Relaxed surfaces of Sr2SiS4 (P21)

Miller indices refer to the conventional cell with roughly a = 6.6 Å, b = 6.6 Å, c = 8.2 Å, beta = 108.4°. A slab's termination, or an adsorbate's site, needn't be the most stable one. Unless it was free, the lattice is the bulk crystal's, which may come from another functional.

A (10-1) slab (16 S, 4 Si and 8 Sr atoms), relaxed in r2SCAN+rVV10:
28
Lattice="6.6194 0 0 0 8.7432 0 0 0 25.1317" pbc="T T F"
Sr 1.75 0.929 7.926
S 1.472 3.813 8.007
S 3.294 7.191 8.249
S 0.04 7.336 8.334
S 4.78 1.569 8.556
Sr 5.065 4.762 8.587
Si 4.917 8.243 9.086
Si 1.574 3.524 10.094
S 1.493 1.491 10.757
Sr 1.717 7.101 10.881
S 3.279 4.439 10.959
S 6.609 4.541 11.081
S 4.853 7.899 11.212
Sr 4.988 2.055 11.574
Sr 1.678 3.862 13.558
S 1.543 6.762 13.919
S 3.299 1.376 14.051
S 6.589 1.478 14.173
Sr 5.027 7.56 14.251
S 4.803 4.426 14.375
Si 4.884 2.393 15.038
Si 1.608 6.417 16.045
Sr 1.756 1.155 16.545
S 1.471 4.348 16.575
S 3.35 7.324 16.798
S 6.603 7.469 16.883
S 4.782 2.104 17.125
Sr 5.06 4.988 17.206

A (011) slab (24 S, 6 Si and 12 Sr atoms), relaxed in r2SCAN+rVV10 with the first 14 atoms held:
42
Lattice="6.5488 0 0 2.5989 10.2303 0 0 0 28.8077" pbc="T T F"
S 4.187 9.932 12.747
Sr 3.618 4.967 12.81
S 4.64 2.053 13.057
S 5.859 6.97 13.226
Sr 7.833 9.365 13.412
S 1.078 3.661 13.759
Si 4.585 8.389 14.146
Si 5.914 2.731 14.607
S 2.872 7.4 14.927
Sr 2.666 1.847 15.451
S 4.72 4.166 15.602
S 5.779 9.137 15.724
S 6.312 1.099 15.902
Sr 6.881 6.252 16.061
S 4.196 5.825 7.818
S 7.279 8.193 7.902
S 5.863 2.741 8.022
Sr 3.646 0.817 8.134
Sr 7.862 5.348 8.461
S 3.686 9.852 8.946
Si 4.634 4.171 9
Si 8.509 8.769 9.526
S 2.863 3.196 9.78
Sr 5.227 7.749 10.319
S 7.271 10.105 10.631
S 5.803 4.801 10.673
S 2.292 7.106 10.828
Sr 6.868 1.96 10.923
Sr 3.606 9.203 17.845
S 1.658 4.006 17.958
S 4.648 6.355 18.134
S 3.241 1.025 18.197
Sr 5.265 3.411 18.494
S 7.608 7.937 19.005
Si 1.989 2.36 19.285
S 6.799 1.288 19.839
Si 5.83 6.98 19.798
Sr 2.61 5.79 20.335
Sr 4.251 0.092 20.687
S 4.62 8.413 20.789
S 3.199 2.951 20.918
S 6.274 5.317 20.968

A (101) slab (24 S, 6 Si and 12 Sr atoms), relaxed in r2SCAN+rVV10 with the first 14 atoms held:
42
Lattice="6.6194 0 0 0 12.0217 0 0 0 27.706" pbc="T T F"
S 1.536 10.574 11.949
S 3.294 7.219 12.718
Sr 4.986 9.828 12.735
S 6.601 7.181 12.797
Sr 1.681 4.698 13.214
S 1.56 1.721 13.638
Si 1.604 11.623 13.791
Si 4.914 6.565 13.915
S 4.869 4.445 14.068
Sr 4.991 1.468 14.492
S 3.291 11.006 14.909
Sr 1.676 8.36 14.971
S 6.604 10.969 14.988
S 4.846 7.614 15.757
S 1.197 3.372 7.687
S 3.272 0.026 8.407
Sr 5.124 2.484 8.577
S 0.032 11.913 8.591
S 1.21 6.665 9.119
Sr 1.707 9.565 9.221
Si 1.426 4.563 9.367
Si 4.881 11.399 9.584
S 4.76 9.279 9.831
S 3.26 4.063 10.367
Sr 5.08 6.387 10.375
Sr 1.733 1.327 10.625
S 6.599 3.881 10.821
S 4.801 0.513 11.419
S 1.492 5.653 16.287
S 3.289 2.285 16.885
Sr 5.043 4.839 17.081
S 6.569 2.103 17.339
Sr 1.771 11.8 17.331
S 1.45 8.909 17.875
Si 1.571 6.788 18.122
Si 4.735 1.603 18.339
Sr 5.017 8.623 18.485
S 4.519 11.523 18.587
Sr 1.814 3.682 19.129
S 3.342 6.275 19.115
S 6.582 6.14 19.299
S 4.507 2.794 20.019

A (010) slab (16 S, 4 Si and 8 Sr atoms), relaxed in r2SCAN+rVV10 with the first 12 atoms held:
28
Lattice="6.5488 0 0 2.5989 7.8001 0 0 0 28.6359" pbc="T T F"
Si 1.964 1.594 12.63
S 3.677 2.853 12.585
S 4.961 7.312 12.561
Sr 5.265 0.374 12.701
Sr 6.217 4.462 12.707
S 0.77 2.045 14.316
S 1.909 5.72 14.319
S 4.187 0.488 15.871
S 5.471 4.948 15.895
Si 7.183 6.206 15.939
Sr 2.931 3.338 16.016
Sr 3.883 7.426 16.011
S 1.987 5.546 7.802
S 4.127 0.404 9.294
Si 7.247 6.125 9.337
Sr 3.888 7.272 9.523
Sr 3.074 3.388 9.613
S 5.53 4.888 9.638
S 0.719 2.056 10.96
S 8.417 5.772 11.111
S 7.198 2.075 17.51
S 8.348 5.775 17.687
S 3.542 2.932 19.033
Sr 6.007 4.429 18.964
Sr 5.18 0.552 19.058
S 4.94 7.417 19.23
Si 1.808 1.7 19.278
S 7.071 2.247 20.821
